Relaxed structures: R-3m RbLaSe2(10-14) on Fd-3m Ge(100)

2 cells of RbLaSe2(10-14) on 5 of Ge(100), with [1-210] along [01-3]; the film is strained by +0.7% and −4.9% in the plane and +1.1% along its normal. The learned potential PET-MAD placed the film on the substrate, for up to three pairs of terminations. DFT then relaxed up to 6 Å on each side of the interface, with the rest of the substrate held and the rest of the film rigid, and the same atoms of each slab alone.

The interface (80 Ge, 10 H, 12 La, 12 Rb and 24 Se atoms), relaxed in r2SCAN+rVV10:
138
Lattice="4.0008 8.0016 0 -8.0016 4.0008 0 0 0 56" pbc="T T F"
H -2.807 2.016 7.283
H -1.188 2.007 7.288
H -6.807 6.016 7.283
H -5.189 6.008 7.288
H -2.807 6.016 7.283
H -1.188 6.008 7.288
H 1.194 6.016 7.283
H 2.812 6.008 7.288
H -2.807 10.017 7.283
H -1.188 10.009 7.288
Ge -3.996 2.009 8.228
Ge 0.005 2.009 8.228
Ge -3.996 6.01 8.228
Ge 0.005 6.01 8.228
Ge -3.996 10.011 8.228
Ge 0.003 0.008 9.605
Ge -3.997 4.009 9.605
Ge 0.003 4.009 9.605
Ge -3.997 8.01 9.605
Ge 0.003 8.01 9.605
Ge -5.998 4.005 11.014
Ge -1.997 4.005 11.014
Ge 2.004 4.005 11.014
Ge -1.997 8.006 11.014
Ge 2.004 8.006 11.014
Ge -1.999 2.005 12.435
Ge -6 6.005 12.435
Ge -1.999 6.005 12.435
Ge 2.001 6.005 12.435
Ge -2 10.006 12.435
Ge -4.001 2 13.852
Ge 0 2 13.852
Ge -4.001 6.001 13.852
Ge 0 6.001 13.852
Ge -4.001 10.002 13.852
Ge 0 0 15.266
Ge -4.001 4.001 15.266
Ge 0 4.001 15.266
Ge -4.001 8.002 15.266
Ge 0 8.002 15.266
Ge -6.001 4.001 16.681
Ge -2 4.001 16.681
Ge 2 4.001 16.681
Ge -2 8.002 16.681
Ge 2 8.002 16.681
Ge -2 2 18.095
Ge -6.001 6.001 18.095
Ge -2 6.001 18.095
Ge 2 6.001 18.095
Ge -2 10.002 18.095
Ge -4.001 2 19.51
Ge 0 2 19.51
Ge -4.001 6.001 19.51
Ge 0 6.001 19.51
Ge -4.001 10.002 19.51
Ge 0 0 20.924
Ge -4.001 4.001 20.924
Ge 0 4.001 20.924
Ge -4.001 8.002 20.924
Ge 0 8.002 20.924
Ge -6.001 4.001 22.339
Ge -2 4.001 22.339
Ge 2 4.001 22.339
Ge -2 8.002 22.339
Ge 2 8.002 22.339
Ge -2 2 23.753
Ge -6.001 6.001 23.753
Ge -2 6.001 23.753
Ge 2 6.001 23.753
Ge -2 10.002 23.753
Ge 0.004 2.086 25.141
Ge -3.991 5.929 25.157
Ge -0.005 6.054 25.17
Ge -4.004 9.938 25.161
Ge -0.006 10.003 25.208
Ge -0.018 0.025 26.422
Ge 0.001 4.085 26.59
Ge -4.027 7.891 26.59
Ge -3.99 3.977 26.669
Ge 0.007 8.021 26.661
Ge -6.099 4.121 27.987
Ge -6.028 7.93 28.035
Ge 2.1 7.92 27.957
Ge -1.959 4.067 28.08
Ge -1.996 7.855 28.097
Ge -2.981 9.997 28.773
Ge -1.336 1.955 29.222
Ge 2.615 5.932 29.342
Ge -6.588 5.995 29.529
Ge -2.573 5.933 29.609
Se -2.665 1.745 31.37
Se -0.812 5.677 31.545
Rb -2.078 8.799 31.992
La 0.083 2.782 32.167
Rb -4.173 4.753 32.243
La 1.937 6.807 32.223
Se -7.339 3.866 32.554
Se -5.251 7.984 32.611
Se -0.19 2.865 35.185
Se 1.776 6.89 35.242
Rb -1.433 5.974 35.381
Rb -3.397 1.993 35.508
La -7.406 3.967 35.514
La -5.398 7.988 35.531
Se -4.621 5.078 35.74
Se -2.595 9.083 35.729
Se -7.404 3.974 38.542
Se -5.403 7.975 38.542
Rb -0.622 3.084 38.764
La -4.621 5.085 38.764
Rb 1.379 7.085 38.764
La -2.62 9.086 38.764
Se -3.841 2.196 38.988
Se -1.841 6.197 38.988
Se -4.619 5.082 41.803
Se -2.619 9.083 41.803
La -3.836 2.193 42.024
Rb -7.839 4.192 42.025
La -1.836 6.194 42.024
Rb -5.839 8.193 42.025
Se -1.057 3.304 42.248
Se 0.944 7.305 42.248
Se -3.856 2.199 45.06
Se -1.856 6.2 45.06
La -1.1 3.323 45.286
Rb -5.049 5.301 45.284
La 0.9 7.324 45.286
Rb -3.049 9.301 45.284
Se -0.281 0.414 45.41
Se 1.72 4.415 45.41
La -0.187 0.364 48.316
Se -1.013 3.279 48.281
La 1.813 4.365 48.316
Se 0.987 7.28 48.281
Rb -4.263 2.408 48.684
Se -5.54 5.545 48.731
Rb -2.263 6.409 48.684
Se -3.54 9.546 48.731

The strained slab of R-3m RbLaSe2(10-14) alone (12 La, 12 Rb and 24 Se atoms), relaxed in r2SCAN+rVV10:
48
Lattice="4.0008 8.0016 0 -8.0016 4.0008 0 0 0 30.24" pbc="T T F"
Se -2.916 1.724 6.785
Rb -4.187 4.862 6.815
Se -0.916 5.725 6.788
Rb -2.186 8.861 6.797
La -0.253 2.893 7.169
Se -7.436 3.983 7.213
La 1.747 6.894 7.17
Se -5.435 7.985 7.213
Se -0.16 2.844 10.084
Se 1.84 6.845 10.085
Rb -3.394 1.96 10.233
La -7.348 3.937 10.227
Rb -1.392 5.96 10.239
La -5.347 7.938 10.227
Se -4.59 5.059 10.445
Se -2.59 9.059 10.445
Se -7.393 3.955 13.266
Se -5.392 7.955 13.266
Rb -0.611 3.065 13.488
La -4.61 5.066 13.488
Rb 1.389 7.066 13.488
La -2.609 9.067 13.488
Se -3.831 2.177 13.712
Se -1.83 6.178 13.712
Se -4.608 5.063 16.527
Se -2.608 9.063 16.527
La -3.825 2.174 16.749
Rb -7.829 4.173 16.749
La -1.825 6.174 16.749
Rb -5.828 8.174 16.749
Se -1.046 3.285 16.973
Se 0.954 7.286 16.973
Se -3.845 2.18 19.785
Se -1.845 6.181 19.785
La -1.089 3.304 20.011
Rb -5.038 5.281 20.009
La 0.911 7.305 20.011
Rb -3.038 9.282 20.009
Se -0.27 0.395 20.134
Se 1.73 4.396 20.134
La -0.177 0.345 23.04
Se -1.003 3.26 23.005
La 1.824 4.346 23.04
Se 0.998 7.261 23.005
Rb -4.252 2.389 23.408
Rb -2.252 6.389 23.408
Se -5.529 5.526 23.455
Se -3.529 9.527 23.455
